Relaxed structures: Fm-3m YSb(100) on Pnma PtSi(011)

8 cells of YSb(100) on 4 of PtSi(011), with [01-1] along [11-1]; the film is strained by +3.1% and −1.5% in the plane and +0.0% along its normal. The learned potential PET-MAD placed the film on the substrate, for up to three pairs of terminations. DFT then relaxed up to 6 Å on each side of the interface, with the rest of the substrate held and the rest of the film rigid, and the same atoms of each slab alone.

The interface (64 Pt, 32 Sb, 64 Si and 32 Y atoms), relaxed in r2SCAN+rVV10:
192
Lattice="5.6106 6.9418 0 -11.2212 13.8836 0 0 0 35.84" pbc="T T F"
Si -0.97 3.049 6.672
Si -1.835 6.523 6.677
Si 3.776 6.523 6.677
Si -6.581 9.991 6.672
Si -0.97 9.991 6.672
Si -7.446 13.465 6.677
Si -1.835 13.465 6.677
Si -6.581 16.932 6.672
Pt -0.003 5.12 7.489
Pt -2.809 8.592 7.486
Pt 2.801 8.592 7.486
Pt -5.614 12.062 7.489
Pt -0.003 12.062 7.489
Pt -8.42 15.534 7.486
Pt -2.809 15.534 7.486
Pt -5.614 19.004 7.489
Pt -0.045 1.035 7.724
Pt -2.765 4.506 7.719
Pt 2.845 4.506 7.719
Pt -5.656 7.977 7.724
Pt -0.045 7.977 7.724
Pt -8.376 11.448 7.719
Pt -2.765 11.448 7.719
Pt -5.656 14.919 7.724
Si 1.015 3.086 8.45
Si -3.825 6.557 8.455
Si 1.786 6.557 8.455
Si -4.596 10.027 8.45
Si 1.015 10.027 8.45
Si -9.436 13.499 8.455
Si -3.825 13.499 8.455
Si -4.596 16.969 8.45
Si -1.032 4.788 9.605
Si -1.773 8.26 9.602
Si 3.838 8.26 9.602
Si -6.643 11.73 9.605
Si -1.032 11.73 9.605
Si -7.383 15.202 9.602
Si -1.773 15.202 9.602
Si -6.643 18.672 9.605
Pt -0.002 6.839 10.475
Pt -2.805 10.31 10.472
Pt 2.806 10.31 10.472
Pt -5.612 13.781 10.475
Pt -0.002 13.781 10.475
Pt -8.416 17.251 10.472
Pt -2.805 17.251 10.472
Pt -5.612 20.723 10.475
Pt 0.022 2.785 10.736
Pt -2.828 6.256 10.734
Pt 2.782 6.256 10.734
Pt -5.589 9.727 10.736
Pt 0.022 9.727 10.736
Pt -8.439 13.198 10.734
Pt -2.828 13.198 10.734
Pt -5.589 16.668 10.736
Si 0.995 4.842 11.61
Si -3.8 8.313 11.61
Si 1.81 8.313 11.61
Si -4.616 11.784 11.61
Si 0.995 11.784 11.61
Si -9.411 15.255 11.61
Si -3.8 15.255 11.61
Si -4.616 18.726 11.61
Si -1.8 3.135 12.682
Si -1.017 6.587 12.682
Si 4.594 6.613 12.679
Si -7.388 10.089 12.664
Si -1.776 10.063 12.663
Si -6.614 13.577 12.667
Si -0.977 13.55 12.674
Si -7.395 17.035 12.676
Pt -2.78 12.145 13.464
Pt -8.392 12.162 13.515
Pt -0.028 1.727 13.55
Pt -2.791 5.189 13.556
Pt 2.824 5.198 13.556
Pt -0.036 8.634 13.561
Pt -5.63 8.653 13.577
Pt -5.62 15.631 13.554
Pt 0.007 4.609 13.846
Pt -2.839 8.074 13.832
Pt 2.773 8.063 13.811
Pt -5.62 11.589 13.78
Pt -0.001 11.577 13.849
Pt -8.415 15.03 13.792
Pt -2.792 15.035 13.761
Pt -5.599 18.51 13.817
Si 1.79 3.191 14.633
Si 1.772 10.129 14.618
Si -3.841 10.17 14.569
Si -4.533 13.622 14.642
Si -3.822 17.096 14.626
Si -10.164 13.611 14.653
Si 1.026 6.637 14.762
Si -4.589 6.654 14.831
Si -0.948 1.43 15.828
Si -1.756 4.93 15.843
Si 3.854 4.937 15.829
Si -0.985 8.307 15.82
Si -6.57 8.354 15.847
Si -7.388 11.889 15.79
Si -1.777 11.889 15.756
Si -6.533 15.372 15.841
Pt -5.543 10.461 16.445
Pt -0.009 10.481 16.54
Pt -2.811 13.926 16.512
Pt 2.798 6.979 16.641
Pt -2.742 9.747 16.644
Pt -8.378 13.969 16.602
Pt -5.51 17.454 16.627
Pt 0.056 3.546 16.673
Pt -2.882 6.909 16.677
Pt 2.853 9.777 16.687
Pt -8.366 16.756 16.737
Pt -5.554 13.301 16.781
Pt -2.737 16.741 16.75
Pt -5.534 20.247 16.797
Pt 0.003 6.387 16.972
Pt -0.05 13.382 17.177
Si -3.708 11.796 17.538
Si 0.998 1.522 17.618
Si -3.85 4.821 17.579
Si 1.899 4.947 17.606
Si -9.223 11.915 17.61
Si -4.563 15.401 17.595
Si -4.581 8.585 17.675
Si 0.948 8.579 17.674
Y -1.152 9.986 19.549
Y -0.405 3.951 19.743
Sb -1.448 13.034 19.716
Y -1.88 16.026 19.695
Sb -0.839 6.936 19.78
Y 2.314 7.441 19.805
Sb -0.111 0.879 19.906
Sb 2.123 10.545 19.938
Sb -7.877 12.117 19.919
Y -8.158 15.149 19.868
Sb 2.73 4.339 19.962
Y -3.936 6.601 20.004
Y -4.691 12.636 19.981
Y -5.429 18.666 19.959
Sb -4.389 9.595 20.076
Sb -5.075 15.651 20.064
Sb -0.443 3.941 22.941
Y -0.755 6.986 22.93
Sb -1.137 10.002 22.875
Y -1.489 13.02 22.914
Sb -1.861 16.053 22.937
Y -0.074 0.92 22.993
Y 2.668 4.375 23.016
Sb -3.932 6.526 23.042
Sb 2.389 7.43 22.959
Y -4.287 9.541 23.044
Y 2.008 10.448 22.996
Y -7.859 12.136 22.99
Sb -4.668 12.57 23.024
Sb -8.149 15.207 22.975
Sb -5.397 18.676 23.009
Y -4.98 15.619 23.054
Sb -0.094 0.883 26.031
Sb 2.711 4.354 26.031
Sb -0.795 6.957 26.031
Sb -4.302 9.56 26.031
Sb 2.01 10.428 26.031
Sb -7.809 12.164 26.031
Sb -1.497 13.031 26.031
Sb -5.003 15.634 26.031
Y -0.441 3.917 26.109
Y -3.948 6.521 26.109
Y 2.364 7.388 26.109
Y -1.143 9.991 26.109
Y -4.649 12.594 26.109
Y -8.156 15.198 26.109
Y -1.844 16.065 26.109
Y -5.351 18.669 26.109
Y -0.098 0.879 29.015
Y 2.707 4.35 29.015
Y -0.799 6.953 29.015
Y -4.306 9.556 29.015
Y 2.006 10.424 29.015
Y -7.812 12.16 29.015
Y -1.501 13.027 29.015
Y -5.007 15.63 29.015
Sb -0.447 3.918 29.259
Sb -3.954 6.521 29.259
Sb 2.358 7.389 29.259
Sb -1.149 9.992 29.259
Sb -4.655 12.595 29.259
Sb -8.162 15.198 29.259
Sb -1.85 16.066 29.259
Sb -5.357 18.669 29.259

The strained slab of Fm-3m YSb(100) alone (32 Sb and 32 Y atoms), relaxed in r2SCAN+rVV10:
64
Lattice="5.6106 6.9418 0 -11.2212 13.8836 0 0 0 23.04" pbc="T T F"
Sb -0.091 0.827 6.782
Sb 2.714 4.298 6.782
Sb -0.793 6.901 6.782
Sb -4.299 9.505 6.782
Sb 2.013 10.372 6.782
Sb -7.806 12.108 6.782
Sb -1.494 12.975 6.782
Sb -5.001 15.579 6.782
Y -0.442 3.864 7.016
Y -3.949 6.467 7.016
Y 2.363 7.335 7.016
Y -1.144 9.938 7.016
Y -4.65 12.541 7.016
Y -8.157 15.145 7.016
Y -1.845 16.012 7.016
Y -5.351 18.615 7.016
Y -0.091 0.825 9.93
Y 2.714 4.296 9.93
Y -0.792 6.899 9.93
Y -4.299 9.502 9.93
Y 2.013 10.37 9.93
Y -7.805 12.106 9.93
Y -1.494 12.973 9.93
Y -5 15.576 9.93
Sb -0.442 3.862 10.019
Sb -3.948 6.465 10.019
Sb 2.363 7.333 10.019
Sb -1.143 9.936 10.019
Sb -4.65 12.54 10.019
Sb -8.156 15.143 10.019
Sb -1.844 16.01 10.019
Sb -5.351 18.614 10.019
Sb -0.092 0.823 13.025
Sb 2.713 4.294 13.025
Sb -0.794 6.897 13.025
Sb -4.3 9.501 13.025
Sb 2.012 10.368 13.025
Sb -7.807 12.104 13.025
Sb -1.495 12.971 13.025
Sb -5.002 15.575 13.025
Y -0.44 3.857 13.103
Y -3.946 6.461 13.103
Y 2.365 7.328 13.103
Y -1.141 9.932 13.103
Y -4.648 12.535 13.103
Y -8.154 15.138 13.103
Y -1.842 16.006 13.103
Y -5.349 18.609 13.103
Y -0.096 0.819 16.009
Y 2.709 4.29 16.009
Y -0.798 6.893 16.009
Y -4.304 9.497 16.009
Y 2.008 10.364 16.009
Y -7.811 12.1 16.009
Y -1.499 12.967 16.009
Y -5.006 15.571 16.009
Sb -0.446 3.858 16.253
Sb -3.952 6.461 16.253
Sb 2.36 7.329 16.253
Sb -1.147 9.932 16.253
Sb -4.654 12.535 16.253
Sb -8.16 15.138 16.253
Sb -1.848 16.006 16.253
Sb -5.355 18.609 16.253
